Relaxed structures: P-3m1 MgO2H2(0001) on Fm-3m NaF(100)

6 cells of MgO2H2(0001) on 5 of NaF(100), with [11-20] along [011]; the film is strained by +3.0% and −0.9% in the plane and −0.1% along its normal. The learned potential PET-MAD placed the film on the substrate, for up to three pairs of terminations. DFT then relaxed up to 6 Å on each side of the interface, with the rest of the substrate held and the rest of the film rigid, and the same atoms of each slab alone.

The interface (40 F, 48 H, 24 Mg, 40 Na and 48 O atoms), relaxed in r2SCAN+rVV10:
200
Lattice="3.2144 0 0 0 16.0719 0 0 0 50.4" pbc="T T F"
F 0.002 3.213 7.538
F 0.002 6.427 7.538
F 0.002 9.641 7.538
F 0.002 12.856 7.538
F 0.002 16.07 7.538
Na 1.608 1.605 7.575
Na 1.608 4.819 7.575
Na 1.608 8.033 7.575
Na 1.608 11.248 7.575
Na 1.608 14.462 7.575
Na 0.006 0.003 9.849
Na 0.006 3.217 9.849
Na 0.006 6.432 9.849
Na 0.006 9.646 9.849
Na 0.006 12.86 9.849
F 1.615 1.611 9.855
F 1.615 4.825 9.855
F 1.615 8.04 9.855
F 1.615 11.254 9.855
F 1.615 14.468 9.855
F 0 0 12.143
Na 1.607 1.607 12.143
F 0 3.214 12.143
Na 1.607 4.822 12.143
F 0 6.429 12.143
Na 1.607 8.036 12.143
F 0 9.643 12.143
Na 1.607 11.25 12.143
F 0 12.857 12.143
Na 1.607 14.465 12.143
Na 0 0 14.416
F 1.607 1.607 14.416
Na 0 3.214 14.416
F 1.607 4.822 14.416
Na 0 6.429 14.416
F 1.607 8.036 14.416
Na 0 9.643 14.416
F 1.607 11.25 14.416
Na 0 12.857 14.416
F 1.607 14.465 14.416
F 0 0 16.689
Na 1.607 1.607 16.689
F 0 3.214 16.689
Na 1.607 4.822 16.689
F 0 6.429 16.689
Na 1.607 8.036 16.689
F 0 9.643 16.689
Na 1.607 11.25 16.689
F 0 12.857 16.689
Na 1.607 14.465 16.689
Na 0.001 0.001 18.973
F 1.608 1.611 18.959
Na 0.001 3.215 18.975
F 1.608 4.83 18.973
Na 0.001 6.435 18.991
F 1.609 8.039 18.994
Na 0.002 9.642 18.994
F 1.609 11.245 18.977
Na 0.002 12.859 18.979
F 1.609 14.463 18.961
F 0.002 0.003 21.248
Na 1.61 1.604 21.238
Na 1.609 14.473 21.241
F 0.002 3.216 21.253
Na 1.608 4.808 21.252
F 0.001 6.44 21.296
Na 1.611 8.041 21.305
F 0.007 9.639 21.306
Na 1.612 11.269 21.263
F 0.002 12.861 21.261
F 1.628 1.601 23.465
F 1.593 4.801 23.492
F 1.627 11.281 23.509
F 1.591 14.482 23.471
Na 0.009 0.007 23.6
Na 0.009 3.179 23.601
Na 3.186 6.36 23.591
Na 0.046 9.717 23.612
Na 3.197 12.906 23.612
F 1.618 8.037 23.65
H 1.135 1.473 25.126
H 2.101 14.633 25.12
H 2.055 4.375 25.17
H 1.113 11.706 25.167
H 1.148 7.143 25.266
H 2.129 8.904 25.298
O 0.806 1.349 26.028
O 2.388 4.048 26.019
O 0.791 12.016 26.026
O 2.427 14.729 26.026
O 0.845 6.733 26.084
O 2.43 9.313 26.116
Mg 2.409 0.453 27.054
Mg 0.803 3.135 27.063
Mg 2.418 5.807 27.126
Mg 2.41 11.15 27.096
Mg 0.814 13.837 27.051
Mg 0.796 8.469 27.253
O 2.424 2.262 28.094
O 0.794 4.929 28.122
O 2.429 12.949 28.096
O 0.791 15.638 28.094
O 2.419 7.571 28.232
O 0.79 10.282 28.164
H 2.451 2.232 29.054
H 0.764 4.889 29.082
H 0.769 10.32 29.125
H 2.452 12.95 29.058
H 0.769 15.617 29.055
H 2.446 7.52 29.193
H 0.829 1.353 29.716
H 2.385 4.019 29.716
H 0.832 6.692 29.716
H 2.391 9.384 29.716
H 0.83 12.108 29.717
H 2.39 14.764 29.716
O 0.805 1.338 30.677
O 2.412 4.017 30.677
O 0.805 6.696 30.677
O 2.412 9.374 30.677
O 0.805 12.053 30.677
O 2.412 14.732 30.677
Mg 2.413 0.456 31.708
Mg 0.805 3.135 31.708
Mg 2.413 5.813 31.708
Mg 0.805 8.492 31.708
Mg 2.413 11.171 31.708
Mg 0.805 13.849 31.708
O 2.413 2.252 32.737
O 0.806 4.931 32.737
O 2.413 7.61 32.737
O 0.806 10.288 32.737
O 2.413 12.967 32.737
O 0.806 15.646 32.737
H 2.413 2.232 33.702
H 0.806 4.911 33.702
H 2.413 7.59 33.702
H 0.806 10.268 33.702
H 2.413 12.947 33.702
H 0.806 15.626 33.702
H 0.807 1.356 34.283
H 2.414 4.035 34.283
H 0.807 6.713 34.283
H 2.414 9.392 34.283
H 0.807 12.071 34.283
H 2.414 14.749 34.283
O 0.805 1.338 35.248
O 2.412 4.017 35.248
O 0.805 6.696 35.248
O 2.412 9.374 35.248
O 0.805 12.053 35.248
O 2.412 14.732 35.248
Mg 2.413 0.456 36.279
Mg 0.805 3.135 36.279
Mg 2.413 5.813 36.279
Mg 0.805 8.492 36.279
Mg 2.413 11.171 36.279
Mg 0.805 13.849 36.279
O 2.413 2.252 37.308
O 0.806 4.931 37.308
O 2.413 7.61 37.308
O 0.806 10.288 37.308
O 2.413 12.967 37.308
O 0.806 15.646 37.308
H 2.413 2.232 38.273
H 0.806 4.911 38.273
H 2.413 7.59 38.273
H 0.806 10.268 38.273
H 2.413 12.947 38.273
H 0.806 15.626 38.273
H 0.806 1.367 38.901
H 2.413 4.046 38.901
H 0.806 6.724 38.901
H 2.413 9.403 38.901
H 0.806 12.082 38.901
H 2.413 14.76 38.901
O 0.805 1.344 39.86
O 2.412 4.023 39.86
O 0.805 6.702 39.86
O 2.412 9.38 39.86
O 0.805 12.059 39.86
O 2.412 14.738 39.86
Mg 2.411 0.464 40.899
Mg 0.804 3.142 40.899
Mg 2.411 5.821 40.899
Mg 0.804 8.5 40.899
Mg 2.411 11.178 40.899
Mg 0.804 13.857 40.899
O 2.412 2.264 41.914
O 0.805 4.943 41.914
O 2.412 7.622 41.914
O 0.805 10.3 41.914
O 2.412 12.979 41.914
O 0.805 15.658 41.914
H 2.414 2.227 42.869
H 0.807 4.906 42.869
H 2.414 7.585 42.869
H 0.807 10.263 42.869
H 2.414 12.942 42.869
H 0.807 15.621 42.869

The strained slab of P-3m1 MgO2H2(0001) alone (48 H, 24 Mg and 48 O atoms), relaxed in r2SCAN+rVV10:
120
Lattice="3.2144 0 0 0 16.0719 0 0 0 32" pbc="T T F"
H 0.809 1.354 7.122
H 2.415 4.034 7.122
H 0.809 6.712 7.123
H 2.416 9.389 7.123
H 0.81 12.067 7.123
H 2.416 14.747 7.122
O 0.808 1.326 8.078
O 2.415 4.005 8.078
O 0.808 6.684 8.079
O 2.415 9.362 8.079
O 0.808 12.04 8.079
O 2.415 14.719 8.078
Mg 2.415 0.447 9.102
Mg 0.808 3.126 9.102
Mg 2.415 5.804 9.102
Mg 0.808 8.483 9.103
Mg 2.415 11.162 9.102
Mg 0.808 13.84 9.102
O 2.415 2.243 10.136
O 0.808 4.922 10.137
O 2.415 7.6 10.137
O 0.808 10.279 10.137
O 2.415 12.958 10.136
O 0.808 15.636 10.136
H 2.414 2.224 11.097
H 0.806 4.903 11.098
H 2.414 7.582 11.098
H 0.806 10.261 11.098
H 2.414 12.94 11.098
H 0.806 15.618 11.097
H 0.806 1.357 11.723
H 2.413 4.036 11.723
H 0.806 6.714 11.723
H 2.413 9.393 11.723
H 0.806 12.072 11.723
H 2.413 14.75 11.723
O 0.806 1.339 12.684
O 2.414 4.017 12.684
O 0.806 6.696 12.684
O 2.414 9.374 12.684
O 0.806 12.053 12.684
O 2.414 14.732 12.684
Mg 2.414 0.456 13.715
Mg 0.807 3.135 13.715
Mg 2.414 5.814 13.715
Mg 0.807 8.492 13.715
Mg 2.414 11.171 13.715
Mg 0.807 13.85 13.715
O 2.414 2.253 14.744
O 0.807 4.931 14.744
O 2.414 7.61 14.744
O 0.807 10.289 14.744
O 2.414 12.967 14.744
O 0.807 15.646 14.744
H 2.415 2.233 15.709
H 0.807 4.911 15.709
H 2.415 7.59 15.709
H 0.807 10.269 15.709
H 2.415 12.947 15.709
H 0.807 15.626 15.709
H 0.808 1.356 16.29
H 2.416 4.035 16.29
H 0.808 6.713 16.29
H 2.416 9.392 16.29
H 0.808 12.071 16.29
H 2.416 14.749 16.29
O 0.806 1.339 17.255
O 2.414 4.017 17.255
O 0.806 6.696 17.255
O 2.414 9.374 17.255
O 0.806 12.053 17.255
O 2.414 14.732 17.255
Mg 2.414 0.456 18.285
Mg 0.807 3.135 18.285
Mg 2.414 5.814 18.285
Mg 0.807 8.492 18.285
Mg 2.414 11.171 18.285
Mg 0.807 13.85 18.285
O 2.414 2.253 19.315
O 0.807 4.931 19.315
O 2.414 7.61 19.315
O 0.807 10.289 19.315
O 2.414 12.967 19.315
O 0.807 15.646 19.315
H 2.415 2.233 20.28
H 0.807 4.911 20.28
H 2.415 7.59 20.28
H 0.807 10.269 20.28
H 2.415 12.947 20.28
H 0.807 15.626 20.28
H 0.807 1.367 20.908
H 2.415 4.046 20.908
H 0.807 6.725 20.908
H 2.415 9.403 20.908
H 0.807 12.082 20.908
H 2.415 14.761 20.908
O 0.806 1.344 21.867
O 2.413 4.023 21.867
O 0.806 6.702 21.867
O 2.413 9.38 21.867
O 0.806 12.059 21.867
O 2.413 14.738 21.867
Mg 2.413 0.464 22.906
Mg 0.805 3.143 22.906
Mg 2.413 5.821 22.906
Mg 0.805 8.5 22.906
Mg 2.413 11.178 22.906
Mg 0.805 13.857 22.906
O 2.413 2.264 23.921
O 0.806 4.943 23.921
O 2.413 7.622 23.921
O 0.806 10.3 23.921
O 2.413 12.979 23.921
O 0.806 15.658 23.921
H 2.416 2.228 24.876
H 0.809 4.906 24.876
H 2.416 7.585 24.876
H 0.809 10.263 24.876
H 2.416 12.942 24.876
H 0.809 15.621 24.876
